Relaxed crystal structures

Hf3Pt2CuInSn2 (Imm2), relaxed in r2SCAN:
{"group": "Imm2", "cell": {"a": 4.451, "b": 13.345, "c": 6.298}, "sites": [["Cu", "2a", 0, 0, 0], ["Pt", "4d", 0, 0.3329, 0.0061], ["In", "2b", 0, 0.5, 0.7399], ["Sn", "4d", 0, 0.1636, 0.7609], ["Hf", "2b", 0, 0.5, 0.2495], ["Hf", "4d", 0, 0.1647, 0.2562]]}

Hf3Ir2CuInSb2 (Imm2), relaxed in r2SCAN:
{"group": "Imm2", "cell": {"a": 4.438, "b": 13.286, "c": 6.273}, "sites": [["Cu", "2a", 0, 0, 0], ["Ir", "4d", 0, 0.332, 0.0143], ["In", "2b", 0, 0.5, 0.7455], ["Sb", "4d", 0, 0.1662, 0.7637], ["Hf", "2b", 0, 0.5, 0.2483], ["Hf", "4d", 0, 0.1637, 0.2636]]}

Zr3Pt2CuInSn2 (Imm2), relaxed in r2SCAN:
{"group": "Imm2", "cell": {"a": 4.476, "b": 13.418, "c": 6.331}, "sites": [["Cu", "2a", 0, 0, 0], ["Pt", "4d", 0, 0.3329, 0.0061], ["In", "2b", 0, 0.5, 0.7421], ["Sn", "4d", 0, 0.1641, 0.7599], ["Zr", "2b", 0, 0.5, 0.2509], ["Zr", "4d", 0, 0.1646, 0.2558]]}

Hf3Pt2CuInSn2 (P3m1), relaxed in r2SCAN:
{"group": "P3m1", "cell": {"a": 4.45, "c": 10.889}, "sites": [["Cu", "1a", 0, 0, 0.002], ["Pt", "1b", "1/3", "2/3", 0.3313], ["Pt", "1c", "2/3", "1/3", 0.669], ["Sn", "1a", 0, 0, 0.243], ["Sn", "1b", "1/3", "2/3", 0.585], ["In", "1c", "2/3", "1/3", 0.9242], ["Hf", "1a", 0, 0, 0.755], ["Hf", "1b", "1/3", "2/3", 0.0799], ["Hf", "1c", "2/3", "1/3", 0.4171]]}

Hf3Pd2CuInSn2 (P3m1), relaxed in r2SCAN:
{"group": "P3m1", "cell": {"a": 4.437, "c": 10.865}, "sites": [["Cu", "1a", 0, 0, 0.002], ["Pd", "1b", "1/3", "2/3", 0.332], ["Pd", "1c", "2/3", "1/3", 0.6693], ["Sn", "1a", 0, 0, 0.2449], ["Sn", "1b", "1/3", "2/3", 0.5851], ["In", "1c", "2/3", "1/3", 0.9228], ["Hf", "1a", 0, 0, 0.7551], ["Hf", "1b", "1/3", "2/3", 0.0805], ["Hf", "1c", "2/3", "1/3", 0.4176]]}

Hf3IrPtCuInSnSb (P3m1), relaxed in r2SCAN:
{"group": "P3m1", "cell": {"a": 4.442, "c": 10.855}, "sites": [["Cu", "1a", 0, 0, 0.002], ["Pt", "1b", "1/3", "2/3", 0.3317], ["Ir", "1c", "2/3", "1/3", 0.6645], ["Sn", "1a", 0, 0, 0.2424], ["Sb", "1b", "1/3", "2/3", 0.5874], ["In", "1c", "2/3", "1/3", 0.9216], ["Hf", "1a", 0, 0, 0.7538], ["Hf", "1b", "1/3", "2/3", 0.0789], ["Hf", "1c", "2/3", "1/3", 0.4165]]}

Hf3Pt2CuIn2Sb (I-4m2), relaxed in r2SCAN:
{"group": "I-4m2", "cell": {"a": 4.449, "c": 18.908}, "sites": [["Cu", "2a", 0, 0, 0], ["Pt", "4e", 0, 0, 0.3326], ["In", "4f", 0, 0.5, 0.0796], ["Sb", "2d", 0, 0.5, 0.75], ["Hf", "2c", 0, 0.5, 0.25], ["Hf", "4f", 0, 0.5, 0.9182]]}

Zr3Pt2CuIn2Sb (I-4m2), relaxed in r2SCAN:
{"group": "I-4m2", "cell": {"a": 4.473, "c": 19.014}, "sites": [["Cu", "2a", 0, 0, 0], ["Pt", "4e", 0, 0, 0.3326], ["In", "4f", 0, 0.5, 0.0799], ["Sb", "2d", 0, 0.5, 0.75], ["Zr", "2c", 0, 0.5, 0.25], ["Zr", "4f", 0, 0.5, 0.9182]]}

Zr3Pt2CuIn2Sb (Cm), relaxed in r2SCAN:
{"group": "Cm", "cell": {"a": 14.848, "b": 4.479, "c": 6.328, "beta": 115.21}, "sites": [["Cu", "2a", 0, 0, 0], ["Pt", "2a", 0.335, 0, 0.326], ["Pt", "2a", 0.6686, 0, 0.6687], ["In", "2a", 0.5, 0, 0.7599], ["In", "2a", 0.1663, 0, 0.41], ["Sb", "2a", 0.8389, 0, 0.0756], ["Zr", "2a", 0.5064, 0, 0.2585], ["Zr", "2a", 0.1636, 0, 0.9135], ["Zr", "2a", 0.8341, 0, 0.5747]]}

Zr3Pt2CuIn2Sb (Amm2), relaxed in r2SCAN:
{"group": "Amm2", "cell": {"a": 3.857, "b": 12.348, "c": 7.352}, "sites": [["Cu", "2b", 0.5, 0, 0], ["Pt", "4d", 0, 0.3302, -0.0034], ["Sb", "2a", 0, 0, 0.2612], ["In", "4d", 0, 0.1256, 0.8615], ["Zr", "2b", 0.5, 0, 0.6022], ["Zr", "4e", 0.5, 0.2943, 0.6827]]}
